Relaxed structures: Cmcm TaB(010) on Fm-3m RbF(100)

8 cells of TaB(010) on 5 of RbF(100), with [10-1] along [01-3]; the film is strained by −0.8% and −4.5% in the plane and +1.8% along its normal. The learned potential PET-MAD placed the film on the substrate, for up to three pairs of terminations. DFT then relaxed up to 6 Å on each side of the interface, with the rest of the substrate held and the rest of the film rigid, and the same atoms of each slab alone.

The interface (48 B, 35 F, 35 Rb and 48 Ta atoms), relaxed in r2SCAN+rVV10:
166
Lattice="3.9514 7.9028 0 -7.9028 3.9514 0 0 0 44.8" pbc="T T F"
Rb 0 0.001 6.604
Rb -3.951 3.952 6.604
Rb 0 3.952 6.604
Rb -3.951 7.904 6.604
Rb 0 7.904 6.604
F -1.976 1.975 6.657
F -5.927 5.926 6.657
F -1.976 5.927 6.657
F 1.975 5.926 6.657
F -1.976 9.878 6.657
F 0.001 0.005 9.379
Rb -1.966 1.984 9.409
F -3.951 3.956 9.379
F 0.001 3.956 9.379
Rb -5.917 5.936 9.409
Rb -1.966 5.936 9.409
Rb 1.985 5.936 9.409
F -3.951 7.907 9.379
F 0.001 7.907 9.379
Rb -1.966 9.887 9.409
Rb 0 0 12.204
F -1.976 1.976 12.204
Rb -3.951 3.951 12.204
Rb 0 3.951 12.204
F -5.927 5.927 12.204
F -1.976 5.927 12.204
F 1.976 5.927 12.204
Rb -3.951 7.903 12.204
Rb 0 7.903 12.204
F -1.976 9.879 12.204
F 0 0 14.998
Rb -1.976 1.976 14.998
F -3.951 3.951 14.998
F 0 3.951 14.998
Rb -5.927 5.927 14.998
Rb -1.976 5.927 14.998
Rb 1.976 5.927 14.998
F -3.951 7.903 14.998
F 0 7.903 14.998
Rb -1.976 9.879 14.998
Rb 0 0 17.792
F -1.976 1.976 17.792
Rb -3.951 3.951 17.792
Rb 0 3.951 17.792
F -5.927 5.927 17.792
F -1.976 5.927 17.792
F 1.976 5.927 17.792
Rb -3.951 7.903 17.792
Rb 0 7.903 17.792
F -1.976 9.879 17.792
Rb -2.035 2.019 20.536
Rb -1.98 5.94 20.494
Rb 1.944 5.878 20.534
Rb -5.904 5.995 20.53
Rb -1.924 9.855 20.539
F -0.004 0.011 20.608
F -0.01 3.894 20.574
F -4.028 3.967 20.574
F 0.07 7.909 20.577
F -3.953 7.981 20.568
F -1.997 5.96 23.018
Rb -0.021 0.035 23.395
Rb -4.405 4.835 23.728
Rb 0.414 7.081 23.725
Rb -0.889 3.575 23.761
Rb -3.107 8.343 23.763
F -1.904 1.118 24.798
F -6.871 5.884 24.799
F 2.877 6.041 24.799
F -2.093 10.806 24.8
Ta -2.086 1.08 26.859
Ta 1.029 2.093 26.861
Ta -5.859 2.945 26.86
Ta 2.879 5.883 26.862
Ta -2.97 4.058 26.997
Ta -0.077 5.022 26.998
Ta -3.917 6.904 26.999
Ta -1.024 7.869 26.996
B -0.022 0.036 27.573
B -0.999 2.983 27.712
B -2.996 8.944 27.712
B -3.973 2.012 27.773
B 1.954 3.988 27.77
B -4.981 4.965 27.754
B 0.986 6.963 27.753
B -1.997 5.964 27.88
B -0.512 1.514 28.607
B -3.483 10.413 28.607
B -4.464 3.489 28.725
B 1.458 5.465 28.727
B -5.453 6.463 28.727
B 0.469 8.439 28.724
B -1.502 4.474 28.767
B -2.493 7.453 28.766
Ta -2.486 2.498 29.521
Ta 0.474 3.483 29.52
Ta -6.455 4.476 29.477
Ta 2.461 7.451 29.477
Ta -4.469 8.444 29.52
Ta -1.509 9.429 29.521
Ta -3.493 5.465 29.55
Ta -0.502 6.462 29.55
Ta -0.514 1.514 31.375
Ta -4.473 3.491 31.378
Ta -1.502 4.478 31.386
Ta 1.466 5.471 31.378
Ta -5.461 6.456 31.378
Ta -2.493 7.449 31.386
Ta 0.478 8.436 31.378
Ta -3.481 10.413 31.375
B -2.491 2.506 32.146
B 0.472 3.494 32.146
B -6.443 4.482 32.146
B -3.479 5.469 32.146
B -0.515 6.457 32.146
B 2.448 7.445 32.146
B -4.467 8.433 32.146
B -1.503 9.421 32.146
B -1.997 1.024 33.175
B 0.967 2.012 33.175
B -5.948 3 33.175
B -2.985 3.988 33.175
B -0.021 4.976 33.175
B 2.942 5.964 33.175
B -3.973 6.952 33.175
B -1.009 7.939 33.175
Ta -0.022 0.037 33.938
Ta -3.973 2.013 33.938
Ta -1.009 3.001 33.938
Ta 1.954 3.989 33.938
Ta -4.961 4.977 33.938
Ta -1.997 5.964 33.938
Ta 0.966 6.952 33.938
Ta -2.985 8.928 33.938
Ta -1.998 1.025 35.759
Ta 0.966 2.013 35.759
Ta -5.949 3.001 35.759
Ta -2.986 3.989 35.759
Ta -0.022 4.976 35.759
Ta 2.941 5.964 35.759
Ta -3.974 6.952 35.759
Ta -1.01 7.94 35.759
B -0.023 0.038 36.547
B -3.975 2.014 36.547
B -1.011 3.002 36.547
B 1.953 3.99 36.547
B -4.962 4.978 36.547
B -1.999 5.965 36.547
B 0.965 6.953 36.547
B -2.987 8.929 36.547
B -0.516 1.519 37.493
B -4.468 3.495 37.493
B -1.504 4.482 37.493
B 1.459 5.47 37.493
B -5.456 6.458 37.493
B -2.492 7.446 37.493
B 0.471 8.434 37.493
B -3.48 10.41 37.493
Ta -2.492 2.507 38.317
Ta 0.472 3.495 38.317
Ta -6.443 4.483 38.317
Ta -3.48 5.471 38.317
Ta -0.516 6.459 38.317
Ta 2.447 7.447 38.317
Ta -4.468 8.435 38.317
Ta -1.504 9.422 38.317

The strained slab of Cmcm TaB(010) alone (48 B and 48 Ta atoms), relaxed in r2SCAN+rVV10:
96
Lattice="3.9514 7.9028 0 -7.9028 3.9514 0 0 0 25.6" pbc="T T F"
Ta -1.996 1.025 7.084
Ta 0.967 2.013 7.084
Ta -5.947 3.001 7.084
Ta -2.984 3.989 7.084
Ta -0.02 4.976 7.084
Ta 2.943 5.964 7.084
Ta -3.972 6.952 7.084
Ta -1.008 7.94 7.084
B -0.02 0.037 7.881
B -3.972 2.013 7.881
B -1.008 3.001 7.881
B 1.955 3.989 7.881
B -4.96 4.976 7.88
B -1.996 5.964 7.881
B 0.967 6.952 7.881
B -2.984 8.928 7.88
B -0.514 1.519 8.83
B -4.466 3.495 8.83
B -1.502 4.482 8.83
B 1.461 5.47 8.83
B -5.454 6.458 8.83
B -2.49 7.446 8.83
B 0.473 8.434 8.83
B -3.478 10.41 8.83
Ta -2.49 2.507 9.651
Ta 0.474 3.495 9.651
Ta -6.441 4.482 9.651
Ta -3.478 5.47 9.651
Ta -0.514 6.458 9.651
Ta 2.449 7.446 9.651
Ta -4.466 8.434 9.651
Ta -1.502 9.422 9.651
Ta -0.514 1.519 11.522
Ta -4.466 3.495 11.522
Ta -1.502 4.482 11.522
Ta 1.461 5.47 11.522
Ta -5.454 6.458 11.522
Ta -2.49 7.446 11.522
Ta 0.474 8.434 11.522
Ta -3.478 10.41 11.522
B -2.49 2.506 12.287
B 0.473 3.494 12.287
B -6.441 4.482 12.287
B -3.478 5.47 12.287
B -0.514 6.458 12.287
B 2.449 7.446 12.287
B -4.466 8.434 12.287
B -1.502 9.421 12.287
B -1.996 1.025 13.316
B 0.968 2.013 13.316
B -5.947 3.001 13.316
B -2.984 3.989 13.316
B -0.02 4.976 13.316
B 2.943 5.964 13.316
B -3.971 6.952 13.316
B -1.008 7.94 13.316
Ta -0.021 0.038 14.078
Ta -3.972 2.014 14.078
Ta -1.008 3.002 14.078
Ta 1.955 3.989 14.078
Ta -4.96 4.977 14.078
Ta -1.996 5.965 14.078
Ta 0.967 6.953 14.078
Ta -2.984 8.929 14.078
Ta -1.997 1.026 15.9
Ta 0.967 2.013 15.9
Ta -5.948 3.001 15.9
Ta -2.985 3.989 15.9
Ta -0.021 4.977 15.9
Ta 2.942 5.965 15.9
Ta -3.973 6.953 15.9
Ta -1.009 7.94 15.9
B -0.022 0.039 16.688
B -3.973 2.015 16.688
B -1.01 3.002 16.688
B 1.954 3.99 16.688
B -4.961 4.978 16.688
B -1.998 5.966 16.688
B 0.966 6.954 16.688
B -2.986 8.93 16.688
B -0.515 1.519 17.634
B -4.467 3.495 17.634
B -1.503 4.483 17.634
B 1.461 5.471 17.634
B -5.454 6.459 17.634
B -2.491 7.447 17.634
B 0.473 8.434 17.634
B -3.479 10.41 17.634
Ta -2.491 2.508 18.458
Ta 0.473 3.496 18.458
Ta -6.442 4.484 18.458
Ta -3.478 5.472 18.458
Ta -0.515 6.459 18.458
Ta 2.449 7.447 18.458
Ta -4.466 8.435 18.458
Ta -1.503 9.423 18.458

The interface (48 B, 35 F, 35 Rb and 48 Ta atoms), relaxed in r2SCAN+rVV10:
166
Lattice="3.9514 7.9028 0 -7.9028 3.9514 0 0 0 44.8" pbc="T T F"
Rb 0 0.001 6.539
Rb -3.951 3.952 6.539
Rb 0 3.952 6.539
Rb -3.951 7.904 6.539
Rb 0 7.904 6.539
F -1.976 1.975 6.592
F -5.927 5.926 6.592
F -1.976 5.927 6.592
F 1.975 5.926 6.592
F -1.976 9.878 6.592
F 0.001 0.005 9.313
Rb -1.966 1.984 9.344
F -3.951 3.956 9.313
F 0.001 3.956 9.313
Rb -5.917 5.936 9.344
Rb -1.966 5.936 9.344
Rb 1.985 5.936 9.344
F -3.951 7.907 9.313
F 0.001 7.907 9.313
Rb -1.966 9.887 9.344
Rb 0 0 12.139
F -1.976 1.976 12.139
Rb -3.951 3.951 12.139
Rb 0 3.951 12.139
F -5.927 5.927 12.139
F -1.976 5.927 12.139
F 1.976 5.927 12.139
Rb -3.951 7.903 12.139
Rb 0 7.903 12.139
F -1.976 9.879 12.139
F 0 0 14.933
Rb -1.976 1.976 14.933
F -3.951 3.951 14.933
F 0 3.951 14.933
Rb -5.927 5.927 14.933
Rb -1.976 5.927 14.933
Rb 1.976 5.927 14.933
F -3.951 7.903 14.933
F 0 7.903 14.933
Rb -1.976 9.879 14.933
Rb 0 0 17.727
F -1.976 1.976 17.727
Rb -3.951 3.951 17.727
Rb 0 3.951 17.727
F -5.927 5.927 17.727
F -1.976 5.927 17.727
F 1.976 5.927 17.727
Rb -3.951 7.903 17.727
Rb 0 7.903 17.727
F -1.976 9.879 17.727
Rb -1.976 1.984 20.489
Rb -5.908 5.935 20.5
Rb 1.973 5.918 20.501
Rb -1.973 5.956 20.5
F -3.952 7.914 20.543
Rb -1.996 9.89 20.502
F -0.033 0.045 20.564
F -3.916 3.926 20.564
F -0.036 3.927 20.566
F 0.034 7.947 20.563
F -2.006 5.891 23.177
F -5.999 5.988 23.174
F 2.006 6.031 23.175
F -1.907 9.878 23.178
Rb -4.056 4.083 23.398
Rb 0.099 4.087 23.403
Rb -0.1 7.832 23.402
Rb -3.952 7.932 23.409
Rb -3.848 11.786 23.403
F -1.994 2.048 24.433
Ta -1.996 2.052 26.405
B -0.01 1.053 26.635
B -3.981 3.054 26.635
B -1.003 4.042 26.635
B 0.963 7.967 26.635
B 1.948 5.011 26.673
B -4.962 6.002 26.672
B -1.989 6.999 26.673
B -2.982 9.96 26.672
Ta 0.947 3.029 27.135
Ta -2.975 5.009 27.119
Ta 2.935 7.001 27.122
Ta -0.988 8.981 27.132
Ta -5.947 4.029 27.173
Ta -0.021 6.005 27.172
Ta -3.972 7.981 27.167
Ta -0.039 1.067 29.031
Ta -3.954 3.04 29.03
Ta -1.02 4.016 29.031
Ta 0.979 7.994 29.03
Ta 1.958 5.015 29.065
Ta -4.958 6.008 29.065
Ta -1.999 6.995 29.065
Ta -2.986 9.954 29.065
B 0.96 3.039 29.743
B -1.001 8.972 29.743
B -5.948 4.029 29.754
B -2.982 5.014 29.757
B -0.021 6.005 29.754
B 2.941 6.996 29.757
B -3.972 7.981 29.76
B -1.996 2.054 29.869
B 0.462 4.521 30.834
B -6.452 5.506 30.833
B -0.503 7.489 30.834
B -1.492 10.456 30.833
B -2.487 3.528 30.862
B -3.478 6.5 30.854
B 2.446 8.483 30.862
B -4.466 9.462 30.854
Ta -0.514 2.548 31.624
Ta -4.464 4.517 31.605
Ta -1.5 5.505 31.605
Ta 1.459 6.506 31.605
Ta -5.451 7.488 31.613
Ta -2.493 8.474 31.613
Ta 0.472 9.463 31.624
Ta -3.48 11.445 31.606
Ta -2.49 3.536 33.439
Ta 0.473 4.524 33.439
Ta -6.442 5.512 33.439
Ta -3.478 6.5 33.439
Ta -0.514 7.487 33.439
Ta 2.449 8.475 33.439
Ta -4.466 9.463 33.439
Ta -1.502 10.451 33.439
B -0.514 2.548 34.184
B -4.465 4.523 34.184
B -1.502 5.511 34.184
B 1.462 6.499 34.184
B -5.453 7.487 34.184
B -2.49 8.475 34.184
B 0.474 9.463 34.184
B -3.478 11.438 34.184
B -0.02 1.066 35.253
B -3.971 3.042 35.253
B -1.008 4.03 35.253
B 1.956 5.018 35.253
B -4.959 6.006 35.253
B -1.996 6.993 35.253
B 0.968 7.981 35.253
B -2.983 9.957 35.253
Ta -1.996 2.053 35.965
Ta 0.968 3.041 35.965
Ta -5.947 4.029 35.965
Ta -2.984 5.017 35.965
Ta -0.02 6.005 35.965
Ta 2.944 6.993 35.965
Ta -3.972 7.98 35.965
Ta -1.008 8.968 35.965
Ta -0.017 1.066 37.872
Ta -3.969 3.042 37.872
Ta -1.005 4.03 37.872
Ta 1.959 5.018 37.872
Ta -4.956 6.005 37.872
Ta -1.993 6.993 37.872
Ta 0.971 7.981 37.872
Ta -2.981 9.957 37.872
B -1.993 2.054 38.287
B 0.971 3.042 38.287
B -5.944 4.03 38.287
B -2.98 5.018 38.287
B -0.017 6.006 38.287
B 2.947 6.994 38.287
B -3.968 7.981 38.287
B -1.005 8.969 38.287

The strained slab of Cmcm TaB(010) alone (48 B and 48 Ta atoms), relaxed in r2SCAN+rVV10:
96
Lattice="3.9514 7.9028 0 -7.9028 3.9514 0 0 0 25.6" pbc="T T F"
B -0.021 1.07 6.937
B -3.973 3.045 6.937
B -1.009 4.033 6.937
B 1.954 5.021 6.937
B -4.96 6.009 6.937
B -1.997 6.997 6.937
B 0.967 7.985 6.937
B -2.985 9.96 6.937
Ta -1.997 2.058 7.402
Ta 0.967 3.045 7.402
Ta -5.949 4.033 7.402
Ta -2.985 5.021 7.402
Ta -0.021 6.009 7.402
Ta 2.942 6.997 7.402
Ta -3.973 7.985 7.402
Ta -1.009 8.972 7.402
Ta -0.022 1.07 9.343
Ta -3.973 3.045 9.343
Ta -1.01 4.033 9.343
Ta 1.954 5.021 9.343
Ta -4.961 6.009 9.343
Ta -1.998 6.997 9.343
Ta 0.966 7.985 9.343
Ta -2.985 9.96 9.343
B -1.998 2.058 10.046
B 0.966 3.045 10.046
B -5.949 4.033 10.046
B -2.985 5.021 10.046
B -0.022 6.009 10.046
B 2.942 6.997 10.046
B -3.973 7.985 10.046
B -1.01 8.972 10.046
B -2.491 3.539 11.136
B 0.472 4.527 11.136
B -6.443 5.515 11.136
B -3.479 6.503 11.136
B -0.516 7.491 11.136
B 2.448 8.478 11.136
B -4.467 9.466 11.136
B -1.504 10.454 11.136
Ta -0.516 2.551 11.894
Ta -4.467 4.527 11.894
Ta -1.504 5.515 11.894
Ta 1.46 6.503 11.894
Ta -5.455 7.491 11.894
Ta -2.491 8.478 11.894
Ta 0.472 9.466 11.894
Ta -3.479 11.442 11.894
Ta -2.491 3.539 13.719
Ta 0.472 4.527 13.719
Ta -6.443 5.515 13.719
Ta -3.479 6.503 13.719
Ta -0.516 7.491 13.719
Ta 2.448 8.478 13.719
Ta -4.467 9.466 13.719
Ta -1.504 10.454 13.719
B -0.515 2.551 14.464
B -4.467 4.527 14.464
B -1.503 5.514 14.464
B 1.46 6.502 14.464
B -5.455 7.49 14.464
B -2.491 8.478 14.464
B 0.472 9.466 14.464
B -3.479 11.441 14.464
B -0.021 1.069 15.533
B -3.973 3.045 15.533
B -1.009 4.033 15.533
B 1.954 5.021 15.533
B -4.96 6.009 15.533
B -1.997 6.997 15.533
B 0.967 7.984 15.533
B -2.985 9.96 15.533
Ta -1.997 2.057 16.245
Ta 0.966 3.044 16.245
Ta -5.949 4.032 16.245
Ta -2.985 5.02 16.245
Ta -0.021 6.008 16.245
Ta 2.942 6.996 16.245
Ta -3.973 7.984 16.245
Ta -1.009 8.972 16.245
Ta -0.018 1.069 18.152
Ta -3.97 3.045 18.152
Ta -1.006 4.033 18.152
Ta 1.957 5.021 18.152
Ta -4.958 6.009 18.152
Ta -1.994 6.997 18.152
Ta 0.969 7.984 18.152
Ta -2.982 9.96 18.152
B -1.994 2.057 18.567
B 0.97 3.045 18.567
B -5.945 4.033 18.567
B -2.982 5.021 18.567
B -0.018 6.009 18.567
B 2.945 6.997 18.567
B -3.97 7.985 18.567
B -1.006 8.972 18.567
